Relaxed structures from a DFT study of Al on Si's site next to interstitial C in SiC (P63mc); 4H polytype

They can include metastable forms, forms that only their symmetry keeps from distorting, and reference structures, such as a clean host or a free molecule. Many lattices were held, and may come from another functional. Learned potentials proposed many of the starting structures, and made any amorphous part.

A supercell with the defect (1 Al, 49 C and 47 Si atoms, charge +1), relaxed in r2SCAN:
97
Lattice="9.2337 5.3311 0 -9.2337 5.3311 0 0 5.3311 10.0772" pbc="T T T"
Si -1.547 2.691 0.029
Si 1.53 2.652 0.004
Si -6.161 5.326 0.018
Si 6.126 5.324 0.036
Si -1.571 7.98 0.022
Si 1.565 7.982 0.02
Si 4.614 7.996 0.005
Si -0.005 10.659 0.028
C -1.539 2.669 1.904
C 1.54 2.655 1.881
C -6.143 5.328 1.903
C -3.084 5.332 1.886
C 0.006 5.337 1.894
C 3.095 5.334 1.87
C 6.153 5.33 1.91
C -4.62 7.993 1.885
C -1.56 8.001 1.889
C 1.56 8.004 1.889
C 4.622 7.996 1.894
C -0.01 10.657 1.907
Si 0.002 1.777 2.523
Si -4.614 4.439 2.528
Si -1.556 4.439 2.495
Si 1.579 4.422 2.456
Si 4.624 4.434 2.518
Si -6.152 7.106 2.521
Si -3.087 7.105 2.522
Si 3.088 7.105 2.523
Si 6.155 7.109 2.53
Si 0.001 7.151 2.458
Si -1.542 9.774 2.533
Si 1.547 9.786 2.52
C 1.609 4.414 4.329
C 0.01 7.181 4.332
C -1.522 4.454 4.396
C -6.149 7.116 4.418
C -3.075 7.108 4.415
C 3.086 7.108 4.415
C 6.167 7.115 4.422
C -4.591 9.769 4.398
C -1.53 9.771 4.425
C 1.553 9.796 4.399
C 4.633 9.775 4.422
C 0.005 12.442 4.417
Si 0.071 5.372 4.64
Si -3.069 5.343 5.036
Si 3.119 5.326 5.023
Si -7.694 7.996 5.026
Si -4.612 8.002 5.039
Si -1.542 7.996 5.03
Si 1.557 8.033 5.023
Si 4.623 7.999 5.042
Si 7.709 8 5.035
Si -3.066 10.663 5.034
Si 0.009 10.664 5.039
Si 3.088 10.673 5.032
C 0.39 5.547 6.414
C -4.613 7.987 6.929
C -1.538 7.981 6.933
C 4.609 7.993 6.928
C 1.538 8.117 6.881
C -6.048 10.6 6.88
C -3.06 10.652 6.921
C -0.008 10.672 6.93
C 3.078 10.685 6.919
C 6.114 10.653 6.932
C -1.573 13.299 6.933
C 1.527 13.339 6.931
C -0.363 5.127 7.323
Si 3.076 8.919 7.545
Si -4.59 11.536 7.548
Al 1.778 6.355 7.624
Si -6.142 8.888 7.562
Si -3.09 8.894 7.56
Si 0.005 8.897 7.561
Si 6.13 8.876 7.573
Si -1.551 11.522 7.561
Si 1.538 11.541 7.555
Si 4.584 11.562 7.561
Si -1.763 6.306 7.698
Si -0.037 13.987 7.696
C 3.068 8.881 9.444
C -4.627 11.548 9.446
C -1.58 6.241 9.532
C 1.522 6.203 9.535
C -6.156 8.885 9.456
C -3.085 8.888 9.455
C -0.006 8.883 9.458
C 6.147 8.889 9.461
C -1.55 11.545 9.456
C 1.537 11.548 9.451
C 4.609 11.552 9.453
C -0.004 14.173 9.531
Si 4.604 7.991 10.072
Si -3.093 10.662 10.075
Si -0.003 10.66 10.07
Si 3.077 10.657 10.065

A supercell with the defect (1 Al, 49 C and 47 Si atoms, charge +1), relaxed in HSE06:
97
Lattice="9.2337 5.3311 0 -9.2337 5.3311 0 0 5.3311 10.0772" pbc="T T T"
Si -1.548 2.691 0.03
Si 1.53 2.652 0.005
Si -6.161 5.325 0.019
Si 6.125 5.325 0.037
Si -1.572 7.98 0.023
Si 1.566 7.982 0.02
Si 4.614 7.996 0.004
Si -0.008 10.658 0.03
C -1.539 2.669 1.904
C 1.541 2.654 1.881
C -6.143 5.328 1.904
C -3.085 5.332 1.885
C 0.006 5.337 1.897
C 3.096 5.334 1.869
C 6.152 5.33 1.911
C -4.62 7.993 1.885
C -1.562 8.002 1.889
C 1.562 8.005 1.889
C 4.622 7.996 1.894
C -0.011 10.657 1.909
Si 0.002 1.777 2.523
Si -4.614 4.438 2.529
Si -1.557 4.439 2.494
Si 1.581 4.421 2.455
Si 4.624 4.434 2.518
Si -6.152 7.105 2.521
Si -3.087 7.105 2.522
Si 3.089 7.105 2.523
Si 6.155 7.109 2.53
Si 0.002 7.154 2.456
Si -1.543 9.774 2.534
Si 1.547 9.786 2.52
C 1.609 4.414 4.328
C 0.01 7.182 4.33
C -1.524 4.453 4.394
C -6.149 7.116 4.418
C -3.075 7.108 4.416
C 3.087 7.108 4.415
C 6.168 7.116 4.423
C -4.591 9.769 4.398
C -1.53 9.772 4.426
C 1.553 9.796 4.4
C 4.634 9.775 4.423
C 0.005 12.442 4.417
Si 0.07 5.372 4.622
Si -3.069 5.343 5.036
Si 3.118 5.326 5.022
Si -7.693 7.997 5.026
Si -4.612 8.002 5.039
Si -1.542 7.996 5.029
Si 1.557 8.032 5.022
Si 4.623 7.999 5.042
Si 7.709 8 5.035
Si -3.066 10.663 5.034
Si 0.009 10.664 5.04
Si 3.089 10.673 5.031
C 0.365 5.536 6.404
C -4.612 7.986 6.929
C -1.537 7.983 6.934
C 4.609 7.994 6.929
C 1.537 8.115 6.881
C -6.051 10.6 6.879
C -3.06 10.653 6.921
C -0.007 10.673 6.93
C 3.079 10.685 6.919
C 6.117 10.653 6.933
C -1.57 13.301 6.934
C 1.529 13.338 6.931
C -0.355 5.13 7.335
Si 3.075 8.919 7.543
Si -4.591 11.535 7.546
Al 1.779 6.356 7.629
Si -6.14 8.888 7.562
Si -3.09 8.895 7.559
Si 0.006 8.899 7.562
Si 6.131 8.877 7.574
Si -1.551 11.523 7.561
Si 1.54 11.54 7.555
Si 4.585 11.561 7.56
Si -1.765 6.312 7.702
Si -0.033 13.98 7.7
C 3.067 8.881 9.443
C -4.628 11.548 9.445
C -1.581 6.241 9.534
C 1.52 6.202 9.539
C -6.156 8.885 9.455
C -3.084 8.888 9.455
C -0.006 8.883 9.459
C 6.147 8.89 9.461
C -1.55 11.545 9.456
C 1.537 11.548 9.451
C 4.61 11.552 9.452
C -0.004 14.172 9.533
Si 4.604 7.991 10.071
Si -3.094 10.662 10.074
Si -0.003 10.661 10.071
Si 3.078 10.657 10.064

A supercell with the defect (1 Al, 49 C and 47 Si atoms, charge +1), relaxed in PBEsol:
97
Lattice="9.2337 5.3311 0 -9.2337 5.3311 0 0 5.3311 10.0772" pbc="T T T"
Si -1.548 2.691 0.03
Si 1.529 2.652 0.003
Si -6.161 5.324 0.019
Si 6.124 5.323 0.038
Si -1.574 7.979 0.022
Si 1.566 7.981 0.02
Si 4.614 7.995 0.005
Si -0.011 10.655 0.028
C -1.54 2.668 1.906
C 1.539 2.652 1.88
C -6.143 5.328 1.904
C -3.086 5.332 1.886
C 0.005 5.337 1.897
C 3.096 5.335 1.868
C 6.152 5.33 1.912
C -4.621 7.992 1.885
C -1.565 8.002 1.889
C 1.562 8.004 1.89
C 4.621 7.995 1.895
C -0.012 10.656 1.909
Si 0.002 1.775 2.524
Si -4.614 4.437 2.53
Si -1.558 4.439 2.495
Si 1.58 4.42 2.452
Si 4.623 4.433 2.519
Si -6.153 7.105 2.521
Si -3.089 7.104 2.523
Si 3.088 7.104 2.524
Si 6.155 7.109 2.531
Si 0 7.154 2.453
Si -1.544 9.773 2.536
Si 1.546 9.786 2.52
C 1.614 4.409 4.325
C 0.008 7.188 4.327
C -1.524 4.453 4.396
C -6.149 7.116 4.418
C -3.076 7.108 4.416
C 3.085 7.107 4.416
C 6.167 7.116 4.423
C -4.591 9.769 4.398
C -1.53 9.772 4.427
C 1.554 9.797 4.4
C 4.634 9.774 4.423
C 0.005 12.442 4.418
Si 0.071 5.373 4.621
Si -3.068 5.342 5.037
Si 3.117 5.325 5.021
Si -7.693 7.996 5.027
Si -4.612 8.003 5.039
Si -1.543 7.997 5.031
Si 1.556 8.032 5.021
Si 4.622 7.998 5.043
Si 7.709 8.001 5.036
Si -3.066 10.664 5.034
Si 0.009 10.664 5.04
Si 3.089 10.673 5.031
C 0.395 5.549 6.395
C -4.611 7.986 6.929
C -1.538 7.983 6.933
C 4.607 7.993 6.929
C 1.535 8.118 6.88
C -6.049 10.596 6.878
C -3.06 10.653 6.921
C -0.008 10.673 6.93
C 3.079 10.685 6.919
C 6.118 10.651 6.931
C -1.573 13.303 6.933
C 1.529 13.338 6.93
C -0.336 5.141 7.342
Si 3.076 8.919 7.545
Si -4.591 11.537 7.548
Al 1.776 6.355 7.629
Si -6.142 8.884 7.562
Si -3.089 8.894 7.56
Si 0.002 8.899 7.562
Si 6.13 8.877 7.573
Si -1.55 11.525 7.561
Si 1.539 11.541 7.555
Si 4.587 11.561 7.561
Si -1.758 6.308 7.7
Si -0.034 13.989 7.698
C 3.066 8.88 9.443
C -4.63 11.548 9.445
C -1.582 6.24 9.538
C 1.518 6.2 9.542
C -6.156 8.884 9.455
C -3.085 8.887 9.455
C -0.008 8.883 9.459
C 6.145 8.889 9.46
C -1.551 11.545 9.456
C 1.535 11.548 9.451
C 4.609 11.551 9.452
C -0.006 14.171 9.538
Si 4.603 7.99 10.072
Si -3.094 10.661 10.074
Si -0.004 10.661 10.07
Si 3.077 10.657 10.063

A supercell with the defect (1 Al, 49 C and 47 Si atoms, charge +1), relaxed in RPBE:
97
Lattice="9.2337 5.3311 0 -9.2337 5.3311 0 0 5.3311 10.0772" pbc="T T T"
Si -1.548 2.691 0.03
Si 1.529 2.651 0.003
Si -6.161 5.324 0.018
Si 6.124 5.324 0.037
Si -1.574 7.979 0.022
Si 1.566 7.981 0.02
Si 4.614 7.996 0.004
Si -0.01 10.656 0.028
C -1.54 2.669 1.906
C 1.539 2.652 1.88
C -6.143 5.328 1.903
C -3.086 5.332 1.886
C 0.005 5.337 1.897
C 3.096 5.335 1.869
C 6.152 5.33 1.912
C -4.621 7.992 1.885
C -1.564 8.002 1.889
C 1.562 8.004 1.89
C 4.621 7.995 1.895
C -0.012 10.656 1.909
Si 0.002 1.775 2.524
Si -4.614 4.437 2.53
Si -1.558 4.439 2.496
Si 1.58 4.42 2.452
Si 4.623 4.433 2.519
Si -6.153 7.105 2.521
Si -3.089 7.105 2.523
Si 3.089 7.104 2.524
Si 6.155 7.109 2.531
Si 0 7.154 2.454
Si -1.544 9.774 2.536
Si 1.546 9.786 2.52
C 1.614 4.409 4.326
C 0.008 7.188 4.328
C -1.525 4.453 4.397
C -6.149 7.116 4.418
C -3.076 7.108 4.416
C 3.085 7.107 4.415
C 6.167 7.116 4.423
C -4.591 9.768 4.398
C -1.53 9.772 4.426
C 1.554 9.797 4.399
C 4.634 9.774 4.423
C 0.005 12.442 4.417
Si 0.071 5.373 4.621
Si -3.069 5.342 5.036
Si 3.118 5.325 5.021
Si -7.693 7.995 5.027
Si -4.612 8.002 5.039
Si -1.543 7.997 5.03
Si 1.556 8.032 5.021
Si 4.622 7.998 5.042
Si 7.709 8.001 5.035
Si -3.066 10.664 5.034
Si 0.009 10.664 5.04
Si 3.089 10.673 5.031
C 0.396 5.551 6.397
C -4.611 7.986 6.929
C -1.537 7.983 6.933
C 4.607 7.993 6.929
C 1.535 8.119 6.88
C -6.048 10.597 6.878
C -3.06 10.653 6.921
C -0.008 10.673 6.93
C 3.079 10.685 6.919
C 6.116 10.651 6.931
C -1.573 13.303 6.932
C 1.529 13.339 6.93
C -0.342 5.138 7.338
Si 3.076 8.919 7.545
Si -4.591 11.536 7.548
Al 1.779 6.356 7.629
Si -6.142 8.885 7.562
Si -3.089 8.893 7.56
Si 0.003 8.899 7.563
Si 6.13 8.877 7.573
Si -1.55 11.525 7.561
Si 1.539 11.542 7.555
Si 4.587 11.561 7.561
Si -1.76 6.308 7.701
Si -0.034 13.987 7.698
C 3.066 8.88 9.443
C -4.629 11.548 9.445
C -1.581 6.24 9.538
C 1.519 6.2 9.54
C -6.156 8.884 9.455
C -3.085 8.887 9.455
C -0.007 8.883 9.459
C 6.146 8.889 9.46
C -1.551 11.545 9.456
C 1.536 11.548 9.451
C 4.609 11.551 9.452
C -0.005 14.172 9.537
Si 4.603 7.99 10.071
Si -3.094 10.661 10.074
Si -0.004 10.661 10.07
Si 3.077 10.657 10.063
